Relaxed point defects in Mg7Al22O40 (Cm)

Each is one defect in a periodic cell, named by the atoms that it adds and removes. Nearby atoms may have rearranged, and its site needn't be the most stable one. Unless it was free, the lattice is the bulk crystal's, which may come from another functional.

One interstitial Co atom (Al66CoMg21O120, charge +1, atomic moments summing to 2 μB), loosely relaxed in r2SCAN:
208
Lattice="9.8203 0 0.0034 4.9101 8.517 0.0017 -3.3578 0 23.1524" pbc="T T T"
O 4.067 1.27 0.781
O 8.977 1.559 0.783
O 6.748 2.834 0.768
O 8.977 4.108 0.782
O 4.067 4.399 0.781
O 11.658 5.674 0.771
O 4.067 6.948 0.78
O 8.977 7.239 0.783
O 6.749 8.513 0.768
O 1.686 2.835 0.914
O 6.597 5.674 0.914
O 11.506 8.513 0.917
Al 2.505 1.41 1.835
Al 7.415 1.421 1.837
Al 9.864 2.835 1.844
Al 7.415 4.248 1.835
Al 2.504 4.26 1.835
Al 4.954 5.674 1.841
Al 7.415 7.1 1.836
Al 12.325 7.087 1.838
Al 9.864 8.513 1.845
O 8.224 2.835 2.846
O 3.315 5.674 2.844
O 8.225 8.514 2.846
O 5.865 1.26 3.004
O 0.955 1.572 3.002
O 3.143 2.836 3.002
O 10.775 4.099 3.006
O 5.865 4.411 3.001
O 8.053 5.674 3.002
O 5.865 6.938 3.001
O 10.775 7.25 3.007
O 12.962 8.513 3.005
Mg 4.959 2.836 3.577
Mg 9.869 5.675 3.58
Mg 4.958 8.513 3.576
Al 1.684 2.836 4.155
Al 6.592 5.674 4.152
Al 11.504 8.513 4.159
Mg 8.223 2.834 4.743
Mg 3.313 5.675 4.742
Mg 8.223 8.516 4.743
O 7.317 1.261 5.466
O 2.406 1.571 5.464
O 10.039 2.836 5.464
O 2.408 4.101 5.468
O 7.316 4.409 5.462
O 5.129 5.674 5.459
O 7.317 6.941 5.462
O 12.228 7.248 5.472
O 10.039 8.514 5.464
O 4.962 2.837 5.593
O 9.875 5.674 5.598
O 4.963 8.512 5.593
Al 0.861 1.425 6.501
Al 5.771 1.407 6.502
Al 3.309 2.834 6.511
Al 10.683 4.241 6.505
Al 5.772 4.266 6.502
Al 8.213 5.675 6.5
Al 5.772 7.083 6.501
Al 10.683 7.107 6.505
Al 13.13 8.515 6.515
O 6.588 0 7.603
O 9.081 1.329 7.608
O 4.17 1.503 7.607
O 1.678 2.831 7.602
O 6.506 2.835 7.649
O 4.172 4.17 7.61
O 9.072 4.341 7.604
O 6.584 5.674 7.598
O 9.073 7.007 7.606
O 4.172 7.179 7.611
O 6.506 8.513 7.649
O 11.414 5.674 7.664
Al 3.341 0.002 8.285
Al 8.252 2.829 8.287
Al 3.351 5.674 8.28
Al 5.034 2.833 8.926
Al 9.889 5.673 8.889
Al 5.035 8.512 8.927
Al 6.519 0.027 9.44
Al 1.608 2.802 9.438
Al 6.504 5.672 9.433
O 0.661 1.406 9.891
O 5.57 1.422 9.893
O 3.366 2.845 9.935
O 5.594 4.247 9.891
O 10.438 4.212 9.858
O 8.26 5.672 9.927
O 5.595 7.098 9.891
O 10.443 7.13 9.86
O 13.187 8.5 9.938
O 3.368 0.007 10.007
O 8.275 2.816 10.01
O 3.444 5.673 10.019
Co 11.413 5.669 11.031
Al 4.065 1.406 11.112
Al 8.974 1.417 11.112
Al 4.143 4.23 11.125
Al 8.898 4.216 11.097
Al 4.145 7.109 11.124
Al 8.899 7.123 11.098
O -0.159 0.004 12.149
O 9.609 5.669 12.133
O 2.539 1.393 12.212
O 7.448 1.426 12.213
O -0.123 2.841 12.189
O 4.751 2.818 12.151
O 7.427 4.23 12.221
O 2.569 4.25 12.229
O 4.803 5.669 12.213
O 2.571 7.088 12.229
O 7.426 7.108 12.221
O 9.697 8.497 12.193
Al 6.552 0.013 12.766
Al 1.642 2.807 12.764
Al 6.568 5.668 12.78
Al 7.972 2.825 13.292
Al 3.132 5.669 13.334
Al 7.972 8.511 13.292
Al -0.172 0 13.911
Al 4.738 2.819 13.913
Al 9.638 5.668 13.919
O 3.863 1.344 14.494
O -1.047 1.476 14.493
O 1.615 2.83 14.535
O 6.496 2.826 14.517
O 8.771 4.186 14.493
O 3.874 4.31 14.499
O 1.593 5.668 14.495
O 6.524 5.668 14.548
O 3.875 7.026 14.499
O 8.771 7.149 14.493
O 6.496 8.51 14.516
O 11.435 8.506 14.538
Mg -0.093 2.83 15.637
Mg 9.727 8.505 15.64
Al 2.351 1.43 15.676
Al 7.26 1.388 15.677
Al 2.348 4.222 15.675
Al 7.26 4.271 15.68
Mg 4.824 5.668 15.658
Al 2.349 7.114 15.674
Al 7.26 7.065 15.68
O 3.045 2.829 16.71
O 8.007 2.83 16.701
O 0.877 4.131 16.748
O 3.094 5.668 16.695
O 7.956 5.668 16.716
O 3.046 8.507 16.71
O 8.007 8.506 16.702
O 5.788 1.288 16.753
O 0.878 1.53 16.751
O 5.79 4.365 16.761
O 5.79 6.971 16.761
O 10.698 7.204 16.752
Mg 4.864 2.826 17.434
Mg 9.775 5.668 17.435
Mg 4.865 8.51 17.434
Al 1.534 2.83 17.934
Al 6.449 5.668 17.94
Al 11.356 8.507 17.937
Al 8.038 2.831 18.522
Al 3.129 5.669 18.519
Al 8.039 8.507 18.523
O 7.187 1.355 19.082
O 2.276 1.467 19.08
O -0.042 2.831 19.102
O 2.276 4.194 19.079
O 7.187 4.305 19.086
O 4.869 5.669 19.106
O 7.187 7.033 19.086
O 2.277 7.144 19.079
O 9.78 8.507 19.105
O 4.937 2.83 19.335
O 9.847 5.669 19.337
O 4.937 8.509 19.336
Al 0.739 1.383 20.335
Al 5.649 1.44 20.337
Mg 3.226 2.83 20.319
Al 5.648 4.221 20.338
Al 0.739 4.279 20.335
Mg 8.136 5.669 20.323
Al 5.649 7.119 20.338
Al 10.559 7.061 20.338
Mg 3.226 8.509 20.318
O 1.48 2.832 21.21
O 6.389 5.67 21.214
O 11.3 8.509 21.213
O 6.369 2.831 21.444
O 1.459 5.67 21.441
O 6.369 8.51 21.443
O -0.712 1.296 21.511
O 4.199 1.528 21.514
O 4.197 4.133 21.513
O 9.109 4.368 21.516
O 9.108 6.973 21.515
O 4.198 7.208 21.514
Mg 8.171 2.832 22.112
Mg 3.261 5.671 22.109
Mg 8.171 8.51 22.113
Al 4.874 2.832 22.649
Al 4.875 8.512 22.649
Al 9.784 5.672 22.65
Mg 1.579 2.834 23.148
Mg 1.579 8.512 23.148
Mg 6.489 5.673 23.151

One interstitial Co atom (Al66CoMg21O120, charge +2, atomic moments summing to 3 μB), loosely relaxed in r2SCAN:
208
Lattice="9.8203 0 0.0034 4.9101 8.517 0.0017 -3.3578 0 23.1524" pbc="T T T"
O 4.052 1.268 0.783
O 8.962 1.556 0.783
O 6.734 2.832 0.769
O 8.962 4.108 0.784
O 4.052 4.396 0.783
O 11.643 5.672 0.77
O 4.053 6.947 0.783
O 8.962 7.235 0.784
O 6.733 8.51 0.768
O 1.671 2.832 0.915
O 6.581 5.672 0.919
O 11.491 8.51 0.92
Al 2.489 1.406 1.832
Al 7.399 1.42 1.835
Al 9.847 2.832 1.84
Al 7.399 4.245 1.834
Al 2.489 4.259 1.831
Al 4.938 5.671 1.84
Al 7.4 7.098 1.834
Al 12.31 7.084 1.836
Al 9.848 8.51 1.843
O 8.209 2.832 2.843
O 3.298 5.671 2.841
O 8.209 8.51 2.844
O 5.85 1.257 3.009
O 0.937 1.567 3.001
O 3.126 2.833 3.004
O 10.757 4.097 3.005
O 5.85 4.408 3.008
O 8.036 5.672 3.007
O 5.849 6.936 3.007
O 10.759 7.246 3.009
O 12.947 8.51 3.009
Mg 4.942 2.833 3.566
Mg 9.852 5.671 3.57
Mg 4.942 8.51 3.568
Al 1.663 2.833 4.139
Al 6.577 5.673 4.147
Al 11.487 8.508 4.148
Mg 8.207 2.833 4.733
Mg 3.294 5.675 4.731
Mg 8.204 8.506 4.733
O 7.302 1.261 5.473
O 2.387 1.563 5.464
O 10.021 2.832 5.467
O 2.388 4.101 5.464
O 7.301 4.404 5.472
O 5.107 5.67 5.468
O 7.3 6.935 5.474
O 12.21 7.246 5.476
O 10.017 8.513 5.47
O 4.947 2.833 5.602
O 9.853 5.669 5.599
O 4.943 8.513 5.597
Al 0.843 1.424 6.494
Al 5.76 1.398 6.495
Al 3.28 2.832 6.478
Al 10.664 4.241 6.498
Al 5.76 4.268 6.494
Al 8.2 5.669 6.507
Al 5.751 7.08 6.495
Al 10.661 7.102 6.496
Al 13.11 8.512 6.51
O 9.063 1.33 7.624
O 4.147 1.508 7.623
O 1.663 2.832 7.603
O 4.146 4.155 7.621
O 9.063 4.333 7.622
O 6.563 5.672 7.614
O 9.06 6.997 7.617
O 4.15 7.186 7.616
O 11.474 8.51 7.617
O 6.484 2.834 7.66
O 11.394 5.673 7.659
O 6.484 8.509 7.657
Al 8.237 2.832 8.274
Al 3.318 5.683 8.269
Al 8.227 8.499 8.27
Al 4.925 2.833 8.838
Al 9.918 5.676 8.918
Al 5.009 8.506 8.918
Al 1.576 2.832 9.427
Al 6.498 5.7 9.436
Al 11.41 8.482 9.439
O 0.649 1.417 9.89
O 5.579 1.45 9.897
O 3.339 2.831 9.935
O 5.57 4.22 9.895
O 10.469 4.248 9.891
O 5.556 7.096 9.898
O 10.465 7.086 9.899
O 8.256 0.006 9.953
O 8.254 2.829 10.046
O 3.375 5.672 9.993
O 8.255 5.658 9.952
O 8.29 8.513 9.995
Al -0.754 1.373 11.136
Al 3.942 1.368 11.099
Co 6.496 2.832 11.093
Al 3.948 4.298 11.096
Al 9.07 4.291 11.137
Al 4.054 7.082 11.117
Al 8.964 7.1 11.119
O 4.75 2.834 12.114
O 4.788 0.015 12.183
O 2.51 1.402 12.229
O 7.445 1.45 12.219
O -0.131 2.834 12.209
O 7.439 4.212 12.214
O 2.512 4.262 12.226
O 4.786 5.651 12.183
O 9.64 5.685 12.171
O 2.529 7.067 12.211
O 7.44 7.115 12.214
O 4.733 8.495 12.169
Al 1.642 2.833 12.796
Al 6.544 5.705 12.776
Al 11.458 8.477 12.781
Al 3.054 5.674 13.309
Al 7.966 8.508 13.313
Al 8.069 2.83 13.39
Al 4.728 2.833 13.943
Al 9.646 5.685 13.939
Al 4.736 8.496 13.937
O 3.858 1.353 14.488
O -1.036 1.477 14.499
O 6.501 2.831 14.498
O 8.783 4.186 14.5
O 3.856 4.313 14.487
O 1.581 5.675 14.517
O 6.522 5.669 14.535
O 3.858 7.017 14.493
O 8.767 7.163 14.495
O 6.491 8.504 14.518
O 11.432 8.512 14.539
O 1.601 2.832 14.554
Al 2.342 1.435 15.696
Al 7.251 1.383 15.695
Mg -0.088 2.832 15.684
Al 2.342 4.227 15.696
Al 7.251 4.28 15.694
Mg 4.812 5.668 15.651
Al 2.347 7.112 15.694
Al 7.257 7.069 15.696
Mg 9.722 8.512 15.653
O 3.042 2.831 16.715
O 7.995 2.832 16.695
O 3.09 5.669 16.699
O 7.953 5.669 16.712
O 3.042 8.511 16.712
O 8.001 8.512 16.701
O 5.779 1.297 16.754
O 0.874 1.526 16.768
O 0.874 4.138 16.767
O 5.779 4.365 16.752
O 5.78 6.97 16.754
O 10.69 7.21 16.756
Mg 4.859 8.505 17.449
Mg 4.856 2.832 17.45
Mg 9.769 5.675 17.451
Al 6.433 5.67 17.949
Al 1.529 2.832 17.957
Al 11.343 8.509 17.952
Al 8.031 2.832 18.529
Al 3.121 5.67 18.527
Al 8.03 8.51 18.529
O 7.177 1.357 19.081
O 2.269 1.467 19.088
O -0.052 2.832 19.106
O 2.27 4.197 19.087
O 7.177 4.307 19.081
O 4.859 5.67 19.104
O 7.178 7.034 19.082
O 2.267 7.145 19.081
O 9.769 8.51 19.106
O 4.927 2.832 19.344
O 9.838 5.672 19.346
O 4.927 8.509 19.344
Al 0.728 1.383 20.344
Al 5.638 1.442 20.344
Mg 3.215 2.832 20.328
Al 5.638 4.221 20.344
Al 0.728 4.281 20.344
Mg 8.125 5.671 20.325
Al 5.638 7.12 20.344
Al 10.549 7.061 20.346
Mg 3.215 8.51 20.323
O 1.467 2.832 21.215
O 6.378 5.67 21.213
O 11.288 8.51 21.215
O 6.359 2.832 21.447
O 1.448 5.671 21.447
O 6.358 8.509 21.448
O -0.725 1.296 21.515
O 4.187 1.528 21.518
O 4.187 4.136 21.518
O 9.096 4.369 21.518
O 9.096 6.975 21.518
O 4.186 7.205 21.516
Mg 8.16 2.832 22.113
Mg 3.249 5.671 22.113
Mg 8.159 8.51 22.114
Al 4.862 2.832 22.649
Al 4.86 8.509 22.649
Al 9.77 5.672 22.651
Mg 1.565 2.832 23.15
Mg 6.475 5.671 23.149
Mg 1.565 8.51 23.147
